Relaxed structures: Fm-3m Ag(110) on I4/mcm Cr5B3(101)

8 cells of Ag(110) on 3 of Cr5B3(101), with [1-12] along [1-3-1]; the film is strained by −0.7% and −2.8% in the plane and +1.8% along its normal. The learned potential PET-MAD placed the film on the substrate, for up to three pairs of terminations. DFT then relaxed up to 6 Å on each side of the interface, with the rest of the substrate held and the rest of the film rigid, and the same atoms of each slab alone.

The interface (Ag64B45Cr75), relaxed in r2SCAN+rVV10:
184
Lattice="8.1065 5.6114 0 -8.1065 5.6114 0 0 0 36" pbc="T T F"
Cr 1 1.423 6.562
Cr -1.702 7.034 6.562
Cr 3.702 7.034 6.562
B -2.696 2.552 6.901
B 2.708 2.552 6.901
B 0.006 8.163 6.901
Cr -4.35 3.882 7.156
Cr 1.055 3.882 7.156
Cr -1.648 9.494 7.156
B -3.306 5.748 7.28
B 2.098 5.748 7.28
B 7.502 5.748 7.28
Cr -5.401 6.105 7.745
Cr 0.003 6.105 7.745
Cr 5.408 6.105 7.745
Cr -1.808 4.319 7.777
Cr 3.596 4.319 7.777
Cr 0.894 9.931 7.777
Cr -0.9 2.149 8.012
Cr -3.603 7.761 8.012
Cr 1.802 7.761 8.012
B 0.652 0.722 8.442
B -2.05 6.333 8.442
B 3.354 6.333 8.442
Cr -3.665 2.607 8.82
Cr 1.739 2.607 8.82
Cr -0.963 8.218 8.82
B -5.428 3.925 9.051
B -0.024 3.925 9.051
B 5.381 3.925 9.051
Cr -3.621 5.234 9.386
Cr 1.784 5.234 9.386
Cr 7.188 5.234 9.386
B -4.777 7.018 9.67
B 0.628 7.018 9.67
B 6.032 7.018 9.67
Cr -6.327 5.626 10.104
Cr -0.923 5.626 10.104
Cr 4.481 5.625 10.104
Cr -0.008 1.718 10.254
Cr -2.711 7.329 10.254
Cr 2.694 7.329 10.254
Cr -1.781 3.427 10.368
Cr 3.623 3.427 10.368
Cr 0.921 9.038 10.368
B 2.063 2.018 10.816
B -0.639 7.629 10.816
B 4.766 7.629 10.816
Cr -4.482 3.845 11.113
Cr 0.922 3.845 11.113
Cr -1.78 9.456 11.113
B -2.696 5.173 11.42
B 2.708 5.173 11.42
B 0.006 10.785 11.42
Cr -4.478 6.504 11.744
Cr 0.926 6.504 11.744
Cr 6.331 6.504 11.744
B -0.638 2.702 12.048
B -3.34 8.313 12.048
B 2.064 8.313 12.048
Cr 0.926 1.302 12.489
Cr -1.776 6.913 12.489
Cr 3.629 6.913 12.489
Cr -2.702 3.009 12.607
Cr 2.702 3.009 12.607
Cr 0 8.62 12.607
Cr -6.327 4.718 12.73
Cr -0.924 4.716 12.729
Cr 4.48 4.719 12.725
B -4.769 3.318 13.174
B 0.633 3.315 13.175
B -2.067 8.933 13.168
Cr -3.626 5.111 13.479
Cr 1.772 5.111 13.47
Cr 7.185 5.113 13.477
B -5.401 6.464 13.793
B 0.009 6.462 13.794
B 5.414 6.464 13.801
Cr -0.923 2.187 14.115
Cr -3.629 7.803 14.1
Cr 1.782 7.802 14.113
B -2.057 3.986 14.431
B 3.339 4.001 14.41
B 0.645 9.609 14.428
Cr -3.625 2.585 14.842
Cr -0.92 8.2 14.828
Cr 1.771 2.587 14.85
Cr -5.396 4.317 15.005
Cr -0.001 4.326 14.996
Cr 5.406 4.321 14.987
Cr -7.163 6.012 15.122
Cr -1.76 6 15.101
Cr 3.64 6.012 15.106
B -3.296 4.616 15.549
B 2.083 4.622 15.536
B -0.599 10.231 15.551
Cr -4.48 6.416 15.846
Cr 0.94 6.405 15.863
Cr 6.339 6.408 15.875
B -2.709 7.774 16.113
B 2.707 7.785 16.142
B -0.008 2.151 16.163
Cr 3.591 3.511 16.422
Cr -1.771 3.48 16.47
Cr 0.919 9.094 16.454
B 4.706 5.233 16.947
B -6.072 5.264 16.952
B -0.666 5.254 16.976
Cr -4.437 3.913 17.13
Cr 0.907 3.883 17.117
Cr -1.789 9.5 17.082
Cr -0.831 7.353 17.203
Cr -0.016 0.169 17.299
Cr -2.725 5.778 17.279
Cr 2.689 5.772 17.267
Cr 4.511 7.325 17.313
Cr 1.778 1.715 17.371
B 5.951 5.834 17.938
B -4.725 5.918 17.89
B 0.651 5.859 17.972
Ag -3.705 7.848 18.537
Ag 1.956 7.797 18.756
Ag -1.075 2.032 18.897
Ag 2.487 3.952 19.289
Ag -1.204 4.715 19.26
Ag -6.035 4.876 19.317
Ag -1.175 10.283 19.587
Ag -3.607 3.309 19.749
Ag -1.272 7.495 19.695
Ag 4.288 6.089 19.868
Ag -3.514 6.003 20.6
Ag 0.909 6.045 20.611
Ag 0.489 3.302 20.946
Ag 4.78 3.429 20.942
Ag 0.546 0.66 20.956
Ag 0.688 8.883 21.043
Ag -1.936 1.934 21.711
Ag 2.984 7.561 21.952
Ag 2.713 1.958 22.174
Ag -5.387 4.739 22.213
Ag -1.484 4.752 22.162
Ag 2.743 4.761 22.203
Ag 6.726 4.808 22.372
Ag -1.386 7.533 22.388
Ag 0.722 6.166 23.599
Ag 0.666 0.588 23.735
Ag -3.39 3.353 23.703
Ag 0.628 3.364 23.706
Ag -3.428 6.152 23.691
Ag 4.7 6.178 23.715
Ag 4.689 3.359 23.77
Ag 0.707 8.96 23.785
Ag -1.367 1.958 25.166
Ag 2.686 1.958 25.166
Ag -5.42 4.764 25.166
Ag -1.367 4.764 25.166
Ag 2.686 4.764 25.166
Ag 6.74 4.764 25.166
Ag -1.367 7.57 25.166
Ag 2.686 7.57 25.166
Ag 0.657 0.557 26.619
Ag -3.396 3.362 26.619
Ag 0.657 3.362 26.619
Ag 4.711 3.362 26.619
Ag -3.396 6.168 26.619
Ag 0.657 6.168 26.619
Ag 4.711 6.168 26.619
Ag 0.657 8.974 26.619
Ag -1.371 1.955 28.131
Ag 2.683 1.955 28.131
Ag -5.424 4.761 28.131
Ag -1.371 4.761 28.131
Ag 2.683 4.761 28.131
Ag 6.736 4.761 28.131
Ag -1.371 7.566 28.131
Ag 2.683 7.566 28.131
Ag 0.654 0.552 29.494
Ag -3.4 3.357 29.494
Ag 0.654 3.358 29.494
Ag 4.707 3.357 29.494
Ag -3.4 6.163 29.494
Ag 0.654 6.163 29.494
Ag 4.707 6.163 29.494
Ag 0.654 8.969 29.494

The strained slab of Fm-3m Ag(110) alone (Ag64), relaxed in r2SCAN+rVV10:
64
Lattice="8.1065 5.6114 0 -8.1065 5.6114 0 0 0 24" pbc="T T F"
Ag -1.358 1.948 6.963
Ag 2.697 1.948 6.963
Ag -5.409 4.754 6.964
Ag -1.357 4.754 6.963
Ag 2.697 4.754 6.963
Ag 6.75 4.754 6.964
Ag -1.355 7.559 6.963
Ag 2.696 7.56 6.964
Ag 0.67 0.545 8.319
Ag -3.383 3.351 8.321
Ag 0.67 3.351 8.319
Ag 4.724 3.351 8.319
Ag -3.382 6.157 8.32
Ag 0.67 6.156 8.321
Ag 4.724 6.156 8.321
Ag 0.67 8.963 8.322
Ag -1.355 1.948 9.849
Ag 2.698 1.948 9.848
Ag -5.409 4.754 9.849
Ag -1.356 4.754 9.849
Ag 2.698 4.754 9.848
Ag 6.751 4.754 9.849
Ag -1.356 7.56 9.849
Ag 2.697 7.56 9.849
Ag 0.671 0.545 11.296
Ag -3.382 3.35 11.296
Ag 0.672 3.351 11.296
Ag 4.724 3.351 11.296
Ag -3.382 6.156 11.296
Ag 0.671 6.156 11.296
Ag 4.724 6.156 11.296
Ag 0.671 8.962 11.297
Ag -1.355 1.947 12.739
Ag 2.698 1.947 12.739
Ag -5.408 4.753 12.739
Ag -1.355 4.753 12.739
Ag 2.698 4.753 12.739
Ag 6.751 4.753 12.739
Ag -1.355 7.559 12.739
Ag 2.698 7.559 12.739
Ag 0.669 0.546 14.192
Ag -3.384 3.352 14.192
Ag 0.669 3.352 14.192
Ag 4.723 3.352 14.192
Ag -3.384 6.157 14.192
Ag 0.669 6.157 14.192
Ag 4.723 6.157 14.192
Ag 0.669 8.963 14.192
Ag -1.359 1.944 15.704
Ag 2.694 1.944 15.704
Ag -5.412 4.75 15.704
Ag -1.359 4.75 15.704
Ag 2.695 4.75 15.704
Ag 6.748 4.75 15.704
Ag -1.359 7.556 15.704
Ag 2.695 7.556 15.704
Ag 0.665 0.541 17.067
Ag -3.388 3.347 17.067
Ag 0.666 3.347 17.067
Ag 4.719 3.347 17.067
Ag -3.388 6.153 17.067
Ag 0.665 6.153 17.067
Ag 4.719 6.153 17.067
Ag 0.665 8.958 17.067

The interface (Ag64B45Cr75), relaxed in r2SCAN+rVV10:
184
Lattice="8.1065 5.6114 0 -8.1065 5.6114 0 0 0 36" pbc="T T F"
B -2.597 2.636 6.578
B 2.807 2.636 6.578
B 0.105 8.248 6.578
Cr -4.307 3.908 6.741
Cr 1.097 3.908 6.741
Cr -1.605 9.519 6.741
B -3.322 5.729 6.92
B 2.083 5.729 6.92
B 7.487 5.729 6.92
Cr -1.805 4.357 7.425
Cr 3.599 4.357 7.425
Cr -5.345 6.052 7.389
Cr 0.06 6.052 7.389
Cr 5.464 6.052 7.389
Cr 0.897 9.968 7.425
Cr -0.966 2.131 7.68
Cr -3.668 7.743 7.68
Cr 1.736 7.743 7.68
B 0.666 0.782 7.849
B -2.036 6.394 7.849
B 3.368 6.394 7.849
Cr -3.649 2.588 8.365
Cr 1.755 2.588 8.365
Cr -0.947 8.199 8.365
B -5.418 3.92 8.634
B -0.014 3.92 8.634
B 5.39 3.92 8.634
Cr -3.623 5.237 8.993
Cr 1.781 5.237 8.993
Cr 7.186 5.237 8.993
B -4.783 7.01 9.279
B 0.621 7.01 9.279
B 6.026 7.01 9.279
Cr -6.352 5.637 9.675
Cr -0.948 5.637 9.675
Cr 4.457 5.637 9.675
Cr 0.003 1.706 9.826
Cr -2.699 7.317 9.826
Cr 2.705 7.317 9.826
Cr -1.782 3.433 9.957
Cr 3.623 3.433 9.957
Cr 0.921 9.044 9.957
B 2.062 2.021 10.395
B -0.641 7.632 10.395
B 4.764 7.632 10.395
Cr -4.482 3.844 10.69
Cr 0.922 3.844 10.69
Cr -1.78 9.456 10.69
B -2.697 5.176 11.008
B 2.707 5.176 11.008
B 0.005 10.787 11.008
Cr -4.48 6.507 11.334
Cr 0.924 6.507 11.334
Cr 6.328 6.507 11.334
B -0.638 2.702 11.632
B -3.34 8.313 11.632
B 2.064 8.313 11.632
Cr 0.926 1.302 12.072
Cr -1.776 6.913 12.072
Cr 3.629 6.913 12.072
Cr -2.702 3.009 12.191
Cr 2.702 3.009 12.191
Cr 0 8.62 12.191
Cr -6.331 4.716 12.31
Cr -0.926 4.716 12.31
Cr 4.478 4.716 12.31
B -4.772 3.318 12.751
B 0.635 3.312 12.759
B -2.065 8.927 12.757
Cr -3.633 5.117 13.061
Cr 1.77 5.111 13.064
Cr 7.182 5.114 13.068
B -5.409 6.458 13.386
B 0.001 6.459 13.386
B 5.407 6.46 13.375
Cr -0.927 2.184 13.695
Cr -3.625 7.79 13.679
Cr 1.774 7.799 13.686
B -2.064 3.995 14.012
B 3.343 3.987 14.006
B 0.64 9.605 14.03
Cr -3.629 2.599 14.408
Cr 1.778 2.588 14.438
Cr -0.914 8.21 14.433
Cr -5.413 4.334 14.565
Cr 0 4.323 14.576
Cr 5.404 4.312 14.579
Cr -7.174 5.997 14.724
Cr -1.751 5.985 14.709
Cr 3.645 5.986 14.688
B -3.316 4.63 15.127
B 2.09 4.622 15.121
B -0.621 10.225 15.144
Cr -4.494 6.399 15.413
Cr 0.896 6.397 15.43
Cr 6.303 6.388 15.41
B 0.002 2.13 15.74
B -2.664 7.749 15.662
B 2.695 7.731 15.68
Cr 3.64 3.428 16.041
Cr -1.785 3.422 16.053
Cr 0.92 9.042 16.099
Cr -4.518 3.887 16.618
B -6.121 5.234 16.612
B -0.672 5.229 16.571
B 4.713 5.226 16.58
Cr 0.961 3.891 16.684
Cr -1.768 9.5 16.72
Cr 4.546 7.345 16.845
Cr -0.07 0.134 16.932
Cr 2.675 5.718 16.925
Cr -0.854 7.324 16.944
Cr 1.827 1.716 16.98
Cr -2.712 5.645 16.996
B 0.637 5.838 17.533
B -4.781 5.854 17.475
B 5.99 5.863 17.545
Cr -3.518 7.595 17.561
Cr -1.105 2.085 17.671
Cr 1.903 7.61 17.683
Ag 3.019 3.694 18.715
Ag 0.16 9.371 18.838
Ag -3.498 3.502 18.986
Ag 0.221 3.815 19.311
Ag 4.196 6.306 19.252
Ag 0.564 0.953 19.402
Ag 0.055 6.652 19.539
Ag -4.189 6.138 19.585
Ag -2.267 8.102 19.885
Ag 6.377 5.146 20.39
Ag 2.31 7.928 20.494
Ag -1.735 2.272 20.648
Ag -1.875 5.134 20.732
Ag 2.179 5.183 20.859
Ag 2.268 2.328 20.951
Ag -6.076 4.911 20.955
Ag -0.092 9.141 21.924
Ag 4.404 3.724 22.005
Ag -3.843 3.674 22.103
Ag 4.319 6.495 22.132
Ag 0.136 0.829 22.244
Ag 0.158 3.685 22.211
Ag -3.847 6.495 22.271
Ag 0.128 6.463 22.281
Ag 6.263 5.058 23.642
Ag 2.194 7.9 23.55
Ag -1.862 2.267 23.66
Ag 2.215 2.282 23.704
Ag -5.915 5.057 23.705
Ag -1.867 5.057 23.685
Ag 2.258 5.074 23.667
Ag -1.87 7.883 23.671
Ag 0.177 0.864 25.105
Ag -3.876 3.67 25.105
Ag 0.177 3.67 25.105
Ag 4.231 3.67 25.105
Ag -3.876 6.475 25.105
Ag 0.177 6.475 25.105
Ag 4.231 6.475 25.105
Ag 0.177 9.281 25.105
Ag -1.851 2.268 26.558
Ag 2.202 2.268 26.558
Ag -5.905 5.074 26.558
Ag -1.852 5.074 26.558
Ag 2.202 5.074 26.558
Ag 6.255 5.074 26.558
Ag -1.851 7.88 26.558
Ag 2.202 7.88 26.558
Ag 0.174 0.861 28.07
Ag -3.88 3.667 28.07
Ag 0.174 3.667 28.07
Ag 4.227 3.667 28.07
Ag -3.88 6.472 28.07
Ag 0.174 6.472 28.07
Ag 4.227 6.472 28.07
Ag 0.174 9.278 28.07
Ag -1.855 2.263 29.433
Ag 2.198 2.263 29.433
Ag -5.909 5.069 29.433
Ag -1.855 5.069 29.433
Ag 2.198 5.069 29.433
Ag 6.251 5.069 29.433
Ag -1.855 7.875 29.433
Ag 2.198 7.875 29.433

The interface (Ag64B45Cr75), relaxed in r2SCAN+rVV10:
184
Lattice="8.1065 5.6114 0 -8.1065 5.6114 0 0 0 35.84" pbc="T T F"
Cr -3.66 2.648 6.554
Cr 1.744 2.648 6.554
B -4.759 4.439 6.644
B 0.645 4.439 6.644
B 6.05 4.439 6.644
Cr -0.958 8.259 6.554
Cr -0.822 2.998 7.256
Cr -2.75 4.586 7.251
Cr 2.654 4.586 7.251
Cr -3.524 8.609 7.256
Cr 1.88 8.609 7.256
Cr -0.048 10.197 7.251
Cr -4.45 6.455 7.435
Cr 0.954 6.455 7.435
Cr 6.358 6.455 7.435
B -6.081 5.104 7.528
B -0.676 5.104 7.528
B 4.728 5.104 7.528
Cr 0.922 1.318 8.065
Cr -1.78 6.929 8.065
Cr 3.624 6.929 8.065
B -2.674 2.587 8.435
B 2.731 2.587 8.435
B 0.028 8.198 8.435
Cr -4.482 3.935 8.742
Cr 0.922 3.935 8.742
Cr -1.78 9.547 8.742
B -3.316 5.728 9.011
B 2.088 5.728 9.011
B 7.492 5.728 9.011
Cr -1.744 4.347 9.421
Cr 3.66 4.347 9.421
Cr 0.958 9.958 9.421
Cr -5.4 6.028 9.535
Cr 0.004 6.028 9.535
Cr 5.409 6.028 9.535
Cr -0.914 2.138 9.709
Cr -3.616 7.749 9.709
Cr 1.789 7.749 9.709
B 0.648 0.727 10.118
B -2.054 6.338 10.118
B 3.35 6.338 10.118
Cr -3.626 2.539 10.435
Cr 1.778 2.539 10.435
Cr -0.924 8.151 10.435
B -5.403 3.88 10.754
B 0.001 3.88 10.754
B 5.405 3.88 10.754
Cr -3.623 5.211 11.071
Cr 1.782 5.211 11.071
Cr 7.186 5.211 11.071
B -4.766 7.012 11.372
B 0.638 7.012 11.372
B 6.042 7.012 11.372
Cr -6.331 5.612 11.812
Cr -0.926 5.612 11.812
Cr 4.478 5.612 11.812
Cr 0 1.708 11.931
Cr -2.702 7.319 11.931
Cr 2.702 7.319 11.931
Cr -1.776 3.415 12.05
Cr 3.629 3.415 12.05
Cr 0.926 9.027 12.05
B 2.064 2.015 12.49
B -0.638 7.626 12.49
B 4.766 7.626 12.49
Cr -4.476 3.823 12.807
Cr 0.927 3.825 12.802
Cr -1.775 9.44 12.799
B -2.7 5.163 13.121
B 2.707 5.164 13.129
B 0.01 10.779 13.119
Cr -4.483 6.496 13.436
Cr 0.926 6.495 13.429
Cr 6.325 6.499 13.444
B -0.633 2.697 13.732
B -3.34 8.322 13.725
B 2.069 8.308 13.736
Cr 0.928 1.303 14.182
Cr -1.786 6.919 14.16
Cr 3.629 6.907 14.197
Cr -2.704 3.013 14.306
Cr 2.702 3.037 14.299
Cr 0.001 8.633 14.296
Cr -0.941 4.696 14.432
Cr -6.333 4.696 14.452
Cr 4.465 4.711 14.464
B -4.787 3.329 14.874
B 0.622 3.343 14.867
B -2.083 8.943 14.859
Cr -3.63 5.098 15.179
Cr 1.774 5.106 15.186
Cr 7.185 5.085 15.156
B -0.026 6.462 15.422
B -5.403 6.449 15.501
B 5.402 6.437 15.529
Cr -0.924 2.179 15.778
Cr -3.656 7.815 15.753
Cr 1.746 7.779 15.773
B -2.037 3.957 16.225
B 0.688 9.556 16.242
B 3.363 3.959 16.293
Cr 1.757 2.607 16.435
Cr -3.669 2.62 16.474
Cr -0.955 8.217 16.454
Cr -7.242 6.003 16.627
Cr -1.846 6.009 16.556
Cr 5.441 4.332 16.745
Cr 3.575 6.002 16.739
Cr -5.356 4.28 16.801
Cr 0.011 4.282 16.788
B -3.279 4.581 17.29
B 2.079 4.615 17.279
B -0.567 10.136 17.263
Cr 0.809 6.403 17.371
Cr 6.662 6.38 17.397
Cr -4.34 6.362 17.467
B -2.713 7.708 17.563
B 2.739 7.73 17.614
B 0.109 2.137 17.687
Ag -2.107 3.17 18.806
Ag 1.785 3.179 19.097
Ag -6.419 5.996 19.129
Ag -1.959 6.039 19.134
Ag 1.574 8.835 19.132
Ag 5.12 5.952 19.235
Ag -1.914 8.967 19.183
Ag 2.244 5.972 19.372
Ag -4.216 4.641 20.182
Ag -4.162 7.375 20.28
Ag -0.398 1.767 20.37
Ag -0.123 4.603 20.513
Ag -0.097 7.371 20.671
Ag 3.82 7.635 20.802
Ag -0.208 10.293 20.754
Ag 3.817 4.367 20.875
Ag 1.714 3.125 22.029
Ag -2.183 3.271 21.978
Ag -6.201 6.032 21.977
Ag -2.253 6.006 21.99
Ag 1.87 5.988 22.149
Ag 5.813 6.028 22.067
Ag -2.165 8.769 22.093
Ag 1.806 8.884 22.113
Ag -0.228 1.793 23.485
Ag -4.229 4.625 23.485
Ag -0.215 4.611 23.521
Ag -4.257 7.428 23.481
Ag 3.859 4.599 23.619
Ag -0.196 7.405 23.564
Ag 3.865 7.448 23.589
Ag -0.2 10.246 23.578
Ag -2.226 3.214 24.985
Ag 1.828 3.214 24.985
Ag -6.279 6.02 24.985
Ag -2.226 6.02 24.985
Ag 1.828 6.02 24.985
Ag 5.881 6.02 24.985
Ag -2.226 8.825 24.985
Ag 1.828 8.825 24.985
Ag -0.201 1.813 26.438
Ag -4.254 4.618 26.438
Ag -0.201 4.618 26.438
Ag 3.852 4.618 26.438
Ag -4.255 7.424 26.438
Ag -0.201 7.424 26.438
Ag 3.852 7.424 26.438
Ag -0.201 10.23 26.438
Ag -2.229 3.211 27.949
Ag 1.824 3.211 27.949
Ag -6.283 6.017 27.949
Ag -2.229 6.017 27.949
Ag 1.824 6.017 27.949
Ag 5.877 6.017 27.949
Ag -2.229 8.822 27.949
Ag 1.824 8.822 27.949
Ag -0.205 1.808 29.312
Ag -4.258 4.614 29.312
Ag -0.205 4.614 29.312
Ag 3.848 4.614 29.312
Ag -4.258 7.419 29.312
Ag -0.205 7.419 29.312
Ag 3.848 7.419 29.312
Ag -0.205 10.225 29.312
